Relaxed point defects in TeCdHg4S4 (I-4)

Each is one defect in a periodic cell, named by the atoms that it adds and removes. Nearby atoms may have rearranged, and its site needn't be the most stable one. Unless it was free, the lattice is the bulk crystal's, which may come from another functional.

One S vacancy (Cd5Hg20S19Te5, charge +2), loosely relaxed in r2SCAN+rVV10:
49
Lattice="0 9.4789 0 -9.4789 0 0 -4.7395 4.7395 15.0574" pbc="T T T"
S -5.636 7.72 0.04
Hg -3.64 6.689 1.238
Hg -1.889 0.942 1.714
Hg -7.537 8.361 1.66
Hg -5.254 2.469 1.802
Cd -9.938 4.941 1.902
Te -4.804 4.851 3.003
S -2.945 8.503 2.974
S -1.001 2.869 3.105
S -8.523 6.569 3.102
S -6.612 10.319 3.069
Hg -8.457 1.995 4.398
Hg -10.542 7.586 4.403
Cd -4.734 9.415 4.554
Hg -2.892 3.739 4.76
Hg -6.77 5.76 4.853
S -7.661 3.76 6.05
S -11.267 5.666 5.987
Te -9.445 9.476 6.048
S -3.82 11.264 6.033
S -5.665 7.642 6.076
Hg -3.672 6.662 7.325
Hg -5.742 2.749 7.385
Cd -9.491 4.716 7.532
Hg -7.474 8.458 7.729
Hg -11.442 10.517 7.664
S -10.365 2.873 9.038
Te -4.799 4.776 9.034
S -8.562 6.561 9.009
S -2.974 8.558 8.966
S -6.534 10.417 9.032
Hg -10.582 7.502 10.203
Hg -8.445 11.341 10.384
Hg -12.267 3.632 10.525
Cd -4.739 9.452 10.53
Hg -6.845 5.729 10.69
S -11.212 5.606 11.906
S -5.776 7.674 12.037
S -3.862 11.316 12.043
S -7.706 13.235 12.032
Te -9.468 9.335 12.059
Hg -13.321 6.419 12.799
Hg -11.229 10.985 13.305
Hg -5.719 12.487 13.378
Cd -9.462 4.783 13.549
Hg -7.486 8.516 13.848
Te -14.079 4.91 15.048
S -6.433 10.49 14.98
S -8.438 6.529 15.053

One S vacancy (Cd5Hg20S19Te5, charge -2), relaxed in r2SCAN+rVV10:
49
Lattice="0 9.4789 0 -9.4789 0 0 -4.7395 4.7395 15.0574" pbc="T T T"
Hg -6.313 2.688 0.565
Hg -3.848 6.719 1.39
Cd -9.482 4.971 1.459
Hg -1.97 1.076 1.628
Hg -7.38 8.539 1.611
Te -4.882 4.486 2.736
S -6.457 1.048 2.93
S -10.341 3.027 2.922
S -2.918 8.561 3.013
S -8.485 6.677 3.094
Hg -8.374 2.018 4.217
Hg -10.491 7.571 4.366
Hg -2.861 3.782 4.506
Cd -4.759 9.519 4.505
Hg -6.552 5.708 4.568
S -7.647 3.831 5.998
S -11.278 5.643 5.961
S -5.629 7.631 5.995
Te -9.429 9.568 6.01
S -3.801 11.357 6.011
Hg -5.805 2.771 7.398
Hg -3.659 6.696 7.367
Cd -9.458 4.755 7.551
Hg -7.499 8.382 7.655
Hg -11.471 10.541 7.685
S -10.372 2.908 9.044
S -2.853 8.525 9.009
S -6.552 10.358 9.036
Te -4.682 4.721 9.059
S -8.463 6.544 9.104
Hg -10.358 7.626 10.49
Cd -4.697 9.44 10.545
Hg -8.5 11.259 10.459
Hg -12.208 3.616 10.816
Hg -6.549 5.804 10.865
S -7.624 3.773 11.96
S -11.197 5.627 11.951
S -13.2 11.191 12.072
S -5.452 7.648 12.214
Te -9.747 9.615 12.296
Hg -5.744 12.131 13.288
Cd -9.391 4.737 13.561
Hg -7.551 8.45 13.556
Hg -12.845 6.742 13.708
Hg -12.268 10.191 14.651
S -8.483 6.592 15.04
S -6.666 10.438 15.033
S -10.407 12.393 14.976
Te -4.774 14.128 15.04

One S vacancy (Cd5Hg20S19Te5, charge -1, atomic moments summing to 0.7 μB), relaxed in r2SCAN+rVV10:
49
Lattice="0 9.4789 0 -9.4789 0 0 -4.7395 4.7395 15.0574" pbc="T T T"
Te -0.03 9.459 0.007
Hg -6.27 2.81 0.654
Cd -9.477 4.958 1.448
Hg -3.821 6.713 1.373
Hg -2.025 1.114 1.63
Hg -7.381 8.522 1.633
Te -4.844 4.507 2.769
S -6.473 1.072 2.875
S -10.346 3.026 2.916
S -8.474 6.641 3.048
S -2.914 8.56 2.98
Hg -8.381 2.005 4.226
Hg -10.489 7.555 4.353
Cd -4.759 9.528 4.47
Hg -2.828 3.758 4.552
Hg -6.548 5.707 4.595
S -7.652 3.824 5.997
S -11.288 5.66 5.965
S -5.631 7.65 5.985
Te -9.433 9.551 6.002
S -3.804 11.341 6.007
Hg -5.8 2.781 7.391
Hg -3.676 6.709 7.379
Cd -9.468 4.753 7.545
Hg -7.488 8.397 7.662
Hg -11.469 10.535 7.688
S -2.86 8.532 9.027
S -6.53 10.365 9.048
S -10.391 2.916 9.061
Te -4.659 4.703 9.077
S -8.462 6.542 9.095
Hg -8.481 11.29 10.42
Hg -10.35 7.62 10.459
Cd -4.685 9.46 10.576
Hg -6.556 5.798 10.83
Hg -12.19 3.628 10.859
S -7.647 3.787 11.977
S -11.216 5.673 12.017
S -5.471 7.645 12.213
S -13.2 11.2 12.161
Te -9.723 9.613 12.264
Hg -5.761 12.208 13.292
Hg -7.553 8.439 13.547
Cd -9.443 4.659 13.585
Hg -12.88 6.77 13.706
Hg -12.137 9.993 14.463
S -8.582 6.583 15.031
S -6.613 10.435 15.008
S -10.475 12.284 14.984

One Te vacancy (Cd5Hg20S20Te4, charge +2), relaxed in r2SCAN+rVV10:
49
Lattice="0 9.4789 0 -9.4789 0 0 -4.7395 4.7395 15.0574" pbc="T T T"
S -3.663 1.781 0.034
S -5.806 7.695 0.037
Hg -5.681 2.78 1.266
Hg -3.798 6.67 1.259
Cd -9.478 4.73 1.403
Hg -2.249 1.168 2.084
Hg -7.232 8.283 2.085
S -6.529 0.979 2.97
S -10.363 2.965 3.013
Te -4.742 4.737 3.006
S -8.589 6.489 3.02
S -2.954 8.472 2.971
Hg -8.449 1.923 4.383
Hg -10.505 7.546 4.379
Cd -4.737 9.474 4.55
Hg -2.768 3.742 4.735
Hg -6.7 5.73 4.751
S -7.685 3.779 6.006
S -11.269 5.688 6.005
S -5.687 7.659 6.034
S -3.786 11.295 6.028
Te -9.474 9.473 6.061
Hg -5.775 2.76 7.32
Hg -3.695 6.712 7.319
Cd -9.475 4.739 7.538
Hg -7.482 8.441 7.737
Hg -11.465 10.524 7.728
Te -4.738 4.738 9.003
S -2.926 8.526 9.012
S -6.545 10.436 9.024
S -10.433 2.94 9.056
S -8.512 6.539 9.055
Hg -10.474 7.52 10.292
Hg -8.483 11.432 10.305
Cd -4.732 9.48 10.509
Hg -12.299 3.691 10.685
Hg -6.656 5.783 10.688
S -7.718 3.851 12.022
S -11.224 5.626 12.016
S -5.706 7.691 12.095
Te -9.472 9.472 12.051
S -13.239 11.267 12.104
Hg -12.998 6.993 12.973
Hg -5.951 11.958 12.978
Cd -9.476 4.738 13.637
Hg -7.536 8.511 13.78
Hg -11.41 10.437 13.796
S -12.409 8.416 15.023
S -6.542 10.529 15.023

One Te vacancy (Cd5Hg20S20Te4, charge -2), loosely relaxed in r2SCAN+rVV10:
49
Lattice="0 9.4789 0 -9.4789 0 0 -4.7395 4.7395 15.0574" pbc="T T T"
S -1.781 5.711 0.006
Hg -1.664 9.596 0.53
Hg -5.728 2.842 1.163
Hg -3.694 6.697 1.377
Cd -9.444 4.736 1.543
Hg -7.386 8.589 1.619
S -0.953 2.75 2.769
S -8.54 6.718 2.924
S -2.844 8.659 2.864
S -6.483 1.048 3.031
Te -4.762 4.728 3.037
Hg -8.514 2.062 4.216
Hg -10.586 7.56 4.313
Hg -2.596 3.613 4.478
Cd -4.639 9.5 4.464
Hg -6.749 5.856 4.652
S -11.306 5.668 5.943
S -7.687 3.85 5.982
S -5.648 7.715 6.02
Te -9.458 9.528 6
S -3.74 11.331 6.009
Hg -5.722 2.809 7.28
Hg -3.695 6.684 7.382
Cd -9.502 4.775 7.527
Hg -7.52 8.466 7.722
Hg -11.434 10.474 7.746
Te -4.819 4.762 9.05
S -6.542 10.46 9.015
S -10.473 2.966 9.056
S -8.645 6.616 9.07
S -3.011 8.58 9.078
Hg -8.442 11.516 10.378
Hg -10.658 7.482 10.55
Cd -4.838 9.505 10.7
Hg -12.259 3.803 10.774
Hg -6.765 5.998 10.779
S -7.661 3.884 11.984
Te -9.502 9.536 12.066
S -11.503 5.731 12.201
S -5.497 7.587 12.206
S -3.943 11.45 12.18
Cd -9.525 4.798 13.479
Hg -5.761 12.562 13.633
Hg -7.391 8.452 13.671
Hg -11.587 10.421 13.76
Hg -13.021 5.602 14.638
S -8.479 6.555 15.029
S -12.51 8.433 14.999
S -10.39 12.365 15.01

One Hg vacancy (Cd5Hg19S20Te5, charge -2), loosely relaxed in r2SCAN+rVV10:
49
Lattice="0 9.4789 0 -9.4789 0 0 -4.7395 4.7395 15.0574" pbc="T T T"
S -3.766 1.799 0.019
S -5.789 7.812 0.107
Te -9.054 9.246 0.303
Hg -3.781 6.8 1.201
Hg -1.797 0.897 1.48
Hg -5.799 2.685 1.45
Cd -9.454 4.764 1.564
S -8.533 6.726 2.847
S -6.657 10.251 2.856
S -10.415 2.874 2.994
Te -4.726 4.789 2.986
S -2.944 8.563 2.984
Hg -8.338 1.953 4.238
Hg -10.494 7.443 4.2
Cd -4.833 9.521 4.414
Hg -6.875 5.839 4.493
Hg -2.759 3.684 4.626
S -7.679 3.827 5.969
S -11.294 5.674 5.999
S -5.705 7.656 5.976
Te -9.514 9.481 5.966
S -3.816 11.278 6.019
Hg -5.791 2.794 7.305
Hg -3.747 6.714 7.283
Cd -9.481 4.738 7.524
Hg -7.539 8.463 7.632
Hg -11.433 10.512 7.694
Te -4.709 4.728 9.034
S -2.941 8.531 9.008
S -6.529 10.404 9.011
S -10.399 2.925 9.073
S -8.537 6.566 9.051
Hg -10.538 7.491 10.392
Hg -8.418 11.406 10.402
Cd -4.725 9.477 10.579
Hg -6.686 5.787 10.72
Hg -12.238 3.682 10.797
S -7.616 3.798 12.046
S -11.318 5.692 12.066
S -5.648 7.646 12.106
Te -9.526 9.482 12.085
S -3.817 11.284 12.109
Hg -5.69 12.488 13.542
Cd -9.479 4.7 13.562
Hg -13.328 6.54 13.589
Hg -7.515 8.479 13.783
Hg -11.433 10.619 13.899
S -12.385 8.537 15.049
S -6.535 10.452 15.048

One Cd vacancy (Cd4Hg20S20Te5, charge -2), loosely relaxed in r2SCAN+rVV10:
49
Lattice="0 9.4789 0 -9.4789 0 0 -4.7395 4.7395 15.0574" pbc="T T T"
S -3.773 1.796 0.036
S -5.705 7.683 0.036
S -7.829 3.845 0.132
S -1.641 5.628 0.137
Hg -5.807 2.85 1.213
Hg -3.671 6.626 1.197
Hg -1.887 1.065 1.809
Hg -7.592 8.42 1.81
S -10.365 3.102 2.861
S -8.583 6.386 2.872
S -6.535 0.971 2.982
Te -4.734 4.744 3.036
S -2.938 8.509 2.973
Hg -8.541 2.032 4.183
Hg -10.425 7.44 4.184
Cd -4.734 9.478 4.496
Hg -2.656 3.617 4.577
Hg -6.816 5.861 4.583
S -7.675 3.811 5.971
S -11.279 5.667 5.975
S -5.669 7.659 6.042
Te -9.475 9.475 5.964
S -3.797 11.3 6.04
Hg -5.8 2.791 7.301
Hg -3.679 6.676 7.311
Cd -9.476 4.739 7.506
Hg -7.528 8.456 7.683
Hg -11.423 10.497 7.686
Te -4.738 4.733 9.036
S -2.932 8.533 9.015
S -6.541 10.422 9.016
S -10.419 2.93 9.05
S -8.532 6.548 9.051
Hg -10.499 7.537 10.382
Hg -8.457 11.413 10.382
Cd -4.739 9.475 10.567
Hg -12.272 3.667 10.764
Hg -6.68 5.805 10.762
S -7.66 3.799 12.018
S -11.29 5.672 12.019
S -5.657 7.672 12.099
Te -9.474 9.474 12.109
S -3.814 11.277 12.1
Hg -13.074 6.806 13.49
Hg -5.874 12.142 13.486
Cd -9.474 4.737 13.571
Hg -7.439 8.522 13.887
Hg -11.508 10.431 13.888
Te -4.739 4.736 15.038

One Cd vacancy (Cd4Hg20S20Te5, charge -1, atomic moments summing to 0.7 μB), relaxed in r2SCAN+rVV10:
49
Lattice="0 9.4789 0 -9.4789 0 0 -4.7395 4.7395 15.0574" pbc="T T T"
S -3.757 1.784 0.02
S -5.725 7.685 0.038
S -7.802 3.831 0.133
S -1.674 5.646 0.123
Hg -5.774 2.847 1.219
Hg -3.693 6.636 1.214
Hg -1.899 1.061 1.815
Hg -7.582 8.429 1.836
S -0.903 3.098 2.855
S -8.569 6.382 2.854
S -6.544 0.983 2.982
Te -4.736 4.741 3.04
S -2.93 8.503 2.977
Hg -8.546 2.042 4.2
Hg -10.408 7.435 4.19
Cd -4.738 9.473 4.492
Hg -2.638 3.605 4.602
Hg -6.821 5.869 4.6
S -7.675 3.816 5.969
S -11.285 5.668 5.97
S -5.677 7.66 6.042
Te -9.476 9.474 5.958
S -3.802 11.299 6.032
Hg -5.799 2.795 7.308
Hg -3.679 6.681 7.317
Cd -9.483 4.735 7.506
Hg -7.53 8.455 7.694
Hg -11.425 10.499 7.682
Te -4.74 4.733 9.034
S -8.532 6.543 9.047
S -2.929 8.534 9.014
S -6.541 10.421 9.013
S -10.423 2.925 9.052
Hg -10.493 7.543 10.377
Hg -8.458 11.41 10.376
Cd -4.741 9.469 10.564
Hg -12.271 3.674 10.758
Hg -6.685 5.801 10.755
S -7.656 3.791 12.015
S -11.29 5.673 12.015
S -5.665 7.665 12.104
Te -9.475 9.476 12.119
S -13.283 11.275 12.093
Hg -13.068 6.812 13.477
Hg -5.858 12.158 13.474
Cd -9.478 4.724 13.558
Hg -7.434 8.519 13.885
Hg -11.524 10.435 13.882
Te -14.212 4.738 15.044

One interstitial S atom (Cd5Hg20S21Te5, charge -2), loosely relaxed in r2SCAN+rVV10:
51
Lattice="0 9.4789 0 -9.4789 0 0 -4.7395 4.7395 15.0574" pbc="T T T"
S -3.806 1.793 0.097
Hg -3.868 6.755 1.136
Hg -5.814 2.85 1.414
Cd -9.527 4.705 1.487
Hg -7.669 8.366 1.581
Hg -2.029 1.086 1.89
S -6.596 10.302 2.818
Te -4.661 4.841 2.909
S -2.922 8.468 2.929
S -8.64 6.522 2.984
S -10.344 2.935 3.105
Hg -8.283 1.809 4.376
Hg -10.475 7.613 4.414
Cd -4.736 9.394 4.468
Hg -6.855 5.439 4.575
Hg -2.543 3.788 4.9
S -4.626 2.493 5.001
S -5.888 7.415 5.745
S -7.744 3.658 6.081
S -11.282 5.793 6.122
Te -9.644 9.614 6.128
S -3.869 9.463 6.922
Hg -5.532 2.407 7.301
Hg -7.498 8.404 7.36
Cd -9.476 4.726 7.526
Hg -3.655 7.069 7.572
Hg -11.621 10.576 8.189
Te -4.623 4.716 8.774
S -8.348 6.504 8.979
S -6.559 10.315 9.007
S -10.384 2.966 9.175
S -12.117 8.391 9.742
Hg -8.379 11.372 10.351
Hg -6.479 5.649 10.604
Hg -10.039 7.307 10.582
Cd -4.755 9.42 10.575
Hg -12.351 3.853 10.729
S -7.64 3.817 11.967
S -3.868 11.356 12.006
S -5.725 7.599 12.079
S -11.23 5.616 12.15
Te -9.347 9.505 12.178
Hg -13.162 6.718 13.329
Hg -5.786 12.295 13.398
Cd -9.355 4.73 13.591
Hg -11.532 10.481 13.595
Hg -7.434 8.384 13.872
S -10.561 12.449 14.917
S -12.44 8.553 15.007
S -6.532 10.462 15.027
Te -4.868 4.839 15.054

One interstitial Te atom (Cd5Hg20S20Te6, charge -2), loosely relaxed in r2SCAN+rVV10:
51
Lattice="0 9.4789 0 -9.4789 0 0 -4.7395 4.7395 15.0574" pbc="T T T"
Te -0.054 0.043 0.105
Hg -3.987 6.605 1.292
Cd -9.622 4.864 1.418
Hg -6.077 2.794 1.546
Hg -2.247 1.076 1.661
Hg -7.567 8.389 1.776
S -5.671 9.868 1.991
S -2.623 8.316 2.81
S -1.055 3.009 2.874
S -8.507 6.475 3.012
Te -4.661 4.655 3.106
Hg -8.343 2.308 3.878
Cd -4.549 9.028 4.258
Hg -10.25 7.695 4.467
Hg -6.736 5.503 4.776
Te -5.865 1.938 4.993
Hg -2.457 3.739 5.032
S -3.139 10.99 5.728
S -1.932 5.926 6.038
S -5.699 7.561 5.969
Te -9.343 9.75 5.988
S -8.234 4.121 6.19
Hg -6.134 3.027 7.445
Hg -3.869 6.744 7.457
Hg -7.413 8.636 7.557
Cd -9.763 5.135 7.815
Hg -11.312 10.502 7.834
S -10.453 3.044 9.133
Te -4.729 4.69 9.112
S -8.497 6.843 9.124
S -2.968 8.571 9.06
S -6.591 10.502 9.123
Hg -10.583 7.58 10.438
Hg -8.502 11.522 10.444
Cd -4.777 9.54 10.548
Hg -6.775 5.802 10.664
Hg -12.225 3.622 10.881
S -11.241 5.666 12.036
S -5.541 7.618 11.995
S -7.705 3.9 12.06
Te -9.396 9.458 12.056
S -3.878 11.279 12.134
Hg -13.147 6.57 13.414
Hg -5.817 12.381 13.425
Cd -9.467 4.795 13.713
Hg -7.265 8.419 13.663
Hg -11.456 10.314 13.657
S -10.519 12.28 14.834
S -6.648 10.507 14.95
S -8.558 6.776 14.977
S -12.53 8.517 15.041

One interstitial Hg atom (Cd5Hg21S20Te5, charge +2), loosely relaxed in r2SCAN+rVV10:
51
Lattice="0 9.4789 0 -9.4789 0 0 -4.7395 4.7395 15.0574" pbc="T T T"
Te -9.426 0.005 0.002
S -5.668 7.691 0.004
Hg -5.776 2.783 1.21
Hg -3.696 6.734 1.246
Cd -9.46 4.826 1.456
Hg -1.894 1.183 1.566
Hg -7.442 8.499 1.681
S -2.82 8.601 2.779
Te -4.55 4.641 2.891
S -6.466 0.987 2.983
S -0.952 3.042 2.976
S -8.507 6.609 3.004
Hg -8.46 2.006 4.098
Hg -10.551 7.527 4.202
Cd -4.508 9.568 4.338
Hg -6.658 5.494 4.358
Hg -2.719 3.716 4.778
S -5.302 7.476 5.641
S -7.664 3.765 5.917
Te -9.734 9.657 5.946
S -11.261 5.765 5.95
Hg -7.371 8.555 6.027
S -3.628 11.218 6.065
Hg -5.669 2.784 7.017
Cd -9.421 4.816 7.374
Hg -3.616 6.62 7.477
Hg -11.485 10.62 8.13
S -10.425 3.15 9.035
Te -4.877 4.693 8.956
Hg -7.678 8.539 8.987
S -3.012 8.557 9.028
S -6.571 10.616 9.047
S -8.706 6.434 9.243
Hg -8.555 11.687 10.445
Hg -10.753 7.545 10.566
Cd -4.765 9.592 10.583
Hg -12.393 3.831 10.713
Hg -6.632 5.742 10.851
S -5.674 7.727 12.031
Te -9.456 9.537 12.005
S -13.214 11.338 12.05
S -7.607 3.824 12.127
S -11.361 5.666 12.102
Hg -13.252 6.762 13.433
Hg -5.683 12.233 13.41
Cd -9.487 4.753 13.55
Hg -7.516 8.467 13.725
Hg -11.408 10.546 13.733
S -8.527 6.568 15.01
S -12.4 8.593 15.013
S -6.538 10.425 14.988

One interstitial Cd atom (Cd6Hg20S20Te5, charge +2), relaxed in r2SCAN+rVV10:
51
Lattice="0 9.4789 0 -9.4789 0 0 -4.7395 4.7395 15.0574" pbc="T T T"
S -3.816 1.776 0.022
S -5.69 7.68 0.025
Te -0.015 9.4 0.019
S -7.609 3.861 0.074
Hg -3.695 6.671 1.265
Hg -5.725 2.748 1.417
Cd -9.49 4.775 1.527
Hg -1.96 1.005 1.689
Hg -7.472 8.457 1.728
S -2.965 8.517 2.94
S -0.989 2.941 2.978
Te -4.758 4.783 3.02
S -8.597 6.601 3.024
S -6.571 10.428 3.035
Hg -8.571 1.899 4.264
Hg -10.606 7.502 4.312
Cd -4.729 9.436 4.482
Hg -6.778 5.815 4.642
Hg -2.793 3.709 4.657
S -7.801 3.833 5.906
S -11.283 5.653 5.991
S -5.709 7.667 6.018
Te -9.516 9.433 6.013
S -3.78 11.254 6.015
Hg -5.936 2.612 6.883
Hg -3.822 6.517 7.176
Cd -9.518 4.729 7.545
Hg -11.375 10.628 7.64
Hg -7.48 8.509 7.677
S -6.523 10.514 8.898
Te -4.792 4.505 8.979
S -8.492 6.569 8.96
S -2.933 8.498 8.967
S -10.414 2.942 9.099
Hg -10.276 7.677 10.301
Hg -8.371 11.443 10.292
Cd -4.728 9.688 10.442
Cd -3.8 6.636 10.547
Hg -6.819 5.725 10.682
Hg -12.129 3.63 10.851
S -7.751 3.814 12.009
S -5.684 7.745 11.966
S -11.338 5.795 12.05
Te -9.464 9.579 12.06
S -3.826 11.313 12.118
Hg -5.867 12.283 13.325
Cd -9.517 4.735 13.577
Hg -13.37 6.826 13.709
Hg -11.476 10.54 13.771
Hg -7.671 8.486 13.865
S -6.523 10.416 14.992

S in place of one Hg atom (Cd5Hg19S21Te5, charge +2), relaxed in r2SCAN+rVV10:
50
Lattice="0 9.4789 0 -9.4789 0 0 -4.7395 4.7395 15.0574" pbc="T T T"
S -3.666 1.796 0.013
Te -9.267 9.345 0.18
Hg -5.713 2.657 1.24
Cd -9.585 4.627 1.342
Hg -3.86 6.785 1.261
Hg -1.912 0.954 1.738
S -7.834 8.115 1.821
S -6.584 0.98 2.923
Te -4.809 4.742 2.93
S -8.789 6.73 2.883
S -0.951 2.946 3.003
S -3.022 8.54 2.99
Hg -8.412 2.008 4.24
Cd -4.828 9.567 4.493
Hg -2.83 3.749 4.633
Hg -10.815 7.674 4.614
Hg -6.415 5.688 4.948
S -7.696 3.816 5.98
S -11.33 5.656 6.031
Te -9.418 9.547 6.024
S -3.801 11.327 6.012
S -5.676 7.755 6.072
Hg -5.796 2.755 7.341
Hg -3.733 6.741 7.418
Cd -9.475 4.758 7.542
Hg -11.454 10.568 7.68
Hg -7.553 8.439 7.788
Te -4.732 4.715 9.026
S -2.911 8.583 9.001
S -6.523 10.411 9.027
S -10.373 2.925 9.056
S -8.516 6.528 9.089
Hg -10.529 7.513 10.311
Hg -8.4 11.467 10.368
Cd -4.741 9.432 10.561
Hg -12.251 3.644 10.69
Hg -6.656 5.781 10.728
S -11.228 5.628 11.974
Te -9.449 9.458 12.002
S -13.24 11.246 12.065
S -7.563 13.271 12.056
S -5.62 7.615 12.15
Hg -12.968 6.836 13.252
Hg -5.717 12.163 13.351
Cd -9.389 4.775 13.509
Hg -7.522 8.486 13.702
Hg -11.356 10.531 13.719
S -12.358 8.549 15.043
S -10.456 12.492 14.96
S -6.63 10.478 15.052

S in place of one Hg atom (Cd5Hg19S21Te5, charge +1, atomic moments summing to 0.7 μB), loosely relaxed in r2SCAN+rVV10:
50
Lattice="0 9.4789 0 -9.4789 0 0 -4.7395 4.7395 15.0574" pbc="T T T"
S -3.649 1.797 0.011
Te -9.199 9.302 0.257
Hg -3.858 6.851 1.2
Hg -5.677 2.671 1.292
Cd -9.612 4.556 1.314
Hg -1.895 0.932 1.741
S -7.959 7.903 1.916
S -6.57 0.92 2.843
Te -4.808 4.824 2.903
S -0.967 2.928 3.029
S -8.978 6.541 2.968
S -3.024 8.543 3.001
Hg -8.345 2.016 4.144
Cd -4.842 9.59 4.46
Hg -2.881 3.767 4.606
Hg -10.839 7.697 4.668
Hg -6.472 5.705 4.928
S -7.701 3.803 5.963
S -11.335 5.646 6.045
S -5.682 7.768 6.047
Te -9.399 9.601 5.999
S -3.801 11.328 6.005
Hg -5.806 2.738 7.342
Hg -3.737 6.767 7.4
Cd -9.472 4.751 7.54
Hg -11.431 10.573 7.664
Hg -7.571 8.45 7.76
Te -4.714 4.718 8.996
S -2.914 8.598 9
S -6.52 10.399 9.035
S -10.364 2.93 9.069
S -8.506 6.529 9.079
Hg -10.528 7.505 10.301
Hg -8.401 11.455 10.393
Cd -4.746 9.426 10.583
Hg -12.275 3.615 10.691
Hg -6.619 5.789 10.703
S -7.516 3.794 12.032
S -11.227 5.613 11.96
Te -9.483 9.458 12.008
S -13.238 11.235 12.089
S -5.6 7.601 12.172
Hg -12.894 6.901 13.25
Hg -5.679 12.228 13.422
Cd -9.341 4.783 13.474
Hg -7.54 8.485 13.695
Hg -11.313 10.623 13.772
S -12.321 8.583 15.044
S -6.641 10.468 15.037
S -10.462 12.611 14.978

S in place of one Cd atom (Cd4Hg20S21Te5, charge +2), loosely relaxed in r2SCAN+rVV10:
50
Lattice="0 9.4789 0 -9.4789 0 0 -4.7395 4.7395 15.0574" pbc="T T T"
S -5.862 7.821 0.01
Te -0.194 0.069 0.135
S -3.934 1.851 0.151
S -9.27 4.605 0.948
Hg -5.977 2.926 1.396
Hg -4.239 7.03 1.697
Hg -2.161 1.243 1.928
Hg -7.739 8.517 1.851
S -6.547 0.972 2.979
Te -4.657 4.706 3.043
S -8.466 6.478 3.022
S -10.362 3.008 3.08
S -2.865 8.568 3.096
Hg -10.387 7.381 4.319
Hg -8.432 1.974 4.37
Cd -4.748 9.518 4.566
Hg -6.663 5.756 4.72
Hg -2.62 3.653 4.823
S -7.687 3.822 6.023
S -5.678 7.681 6.046
Te -9.498 9.464 5.986
S -11.307 5.708 6.053
S -3.825 11.321 6.083
Hg -5.819 2.799 7.353
Hg -3.732 6.732 7.367
Cd -9.49 4.76 7.555
Hg -7.529 8.452 7.671
Hg -11.449 10.48 7.682
S -10.35 2.872 9.031
Te -4.717 4.728 9.035
S -2.92 8.548 9.041
S -6.542 10.404 9.002
S -8.579 6.599 9.061
Hg -8.435 11.359 10.345
Hg -10.524 7.59 10.382
Cd -4.768 9.448 10.522
Hg -12.144 3.723 10.601
Hg -6.806 5.646 10.599
S -11.191 5.658 12.004
S -5.634 7.533 11.97
S -13.243 11.295 11.976
S -7.681 13.209 12.066
Te -9.342 9.421 12.162
Hg -13.262 6.297 13.2
Hg -5.565 12.491 13.202
Hg -11.307 10.749 13.515
Cd -9.401 4.769 13.596
Hg -7.383 8.055 13.668
S -12.532 8.587 14.762
S -6.02 10.101 14.977

S in place of one Cd atom (Cd4Hg20S21Te5, charge +1, atomic moments summing to 0.7 μB), relaxed in r2SCAN+rVV10:
50
Lattice="0 9.4789 0 -9.4789 0 0 -4.7395 4.7395 15.0574" pbc="T T T"
S -5.867 7.851 0.044
S -3.902 1.817 0.147
Te -0.18 0.092 0.17
S -9.158 4.493 0.773
Hg -5.946 2.936 1.317
Hg -4.264 6.986 1.724
Hg -2.137 1.249 1.997
Hg -7.759 8.517 1.951
S -6.589 1.033 2.973
S -8.548 6.453 3.015
S -0.992 3.121 3.096
Te -4.694 4.673 3.069
S -2.894 8.569 3.101
Hg -8.554 2.039 4.289
Hg -10.412 7.396 4.367
Cd -4.792 9.545 4.532
Hg -6.743 5.804 4.676
Hg -2.645 3.601 4.914
S -7.698 3.828 5.998
S -5.699 7.695 6.021
Te -9.473 9.486 5.98
S -11.35 5.715 6.078
S -3.875 11.282 6.128
Hg -5.886 2.793 7.368
Hg -3.772 6.776 7.375
Cd -9.488 4.778 7.527
Hg -7.534 8.455 7.691
Hg -11.437 10.467 7.676
S -10.333 2.88 9.009
Te -4.735 4.735 9.013
S -6.519 10.388 9.031
S -8.565 6.58 9.068
S -2.914 8.55 9.066
Hg -8.421 11.393 10.341
Hg -10.514 7.574 10.401
Hg -12.158 3.72 10.561
Hg -6.795 5.63 10.635
Cd -4.749 9.447 10.575
S -11.17 5.62 11.998
S -5.632 7.516 11.982
S -13.202 11.318 11.979
Te -9.292 9.42 12.13
S -7.63 13.179 12.099
Hg -13.246 6.272 13.195
Hg -5.526 12.434 13.311
Hg -11.215 10.797 13.505
Cd -9.377 4.746 13.593
Hg -7.365 8.094 13.725
S -12.391 8.572 14.563
S -5.967 10.064 14.894

Te in place of one Hg atom (Cd5Hg19S20Te6, charge +2), loosely relaxed in r2SCAN+rVV10:
50
Lattice="0 9.4789 0 -9.4789 0 0 -4.7395 4.7395 15.0574" pbc="T T T"
S -3.644 1.741 0.044
S -7.66 3.762 0.011
Te -9.244 9.373 0.191
Hg -5.595 2.857 1.16
Hg -3.785 6.648 1.258
Cd -9.49 4.744 1.476
Te -7.222 8.322 1.795
Hg -1.911 0.975 1.88
S -6.666 1.047 2.939
S -3.082 8.52 2.94
S -0.997 2.991 3.01
Te -4.851 4.777 3.016
S -8.765 6.603 3.096
Hg -8.649 2.044 4.468
Hg -10.807 7.596 4.472
Cd -4.825 9.551 4.521
Hg -2.863 3.776 4.702
Hg -6.831 5.828 4.738
S -7.651 3.805 6.016
S -11.321 5.664 6.046
S -5.71 7.699 6.007
Te -9.454 9.43 6.042
S -3.796 11.302 6.011
Hg -5.746 2.757 7.364
Hg -3.763 6.722 7.351
Cd -9.47 4.74 7.538
Hg -11.433 10.519 7.693
Hg -7.468 8.434 7.785
S -10.377 2.914 9.049
Te -4.743 4.742 9.027
S -2.955 8.559 8.993
S -6.535 10.424 9.035
S -8.528 6.539 9.066
Hg -10.517 7.574 10.273
Hg -8.41 11.492 10.375
Hg -12.213 3.732 10.644
Cd -4.752 9.443 10.558
Hg -6.683 5.793 10.703
S -11.224 5.687 11.969
Te -9.385 9.452 12.027
S -3.786 11.319 12.003
S -7.565 3.812 12.07
S -5.622 7.617 12.134
Hg -13.048 6.723 13.296
Hg -5.737 12.152 13.351
Cd -9.401 4.823 13.473
Hg -11.511 10.316 13.53
Hg -7.47 8.427 13.749
S -10.415 12.371 14.829
S -6.561 10.437 15.05
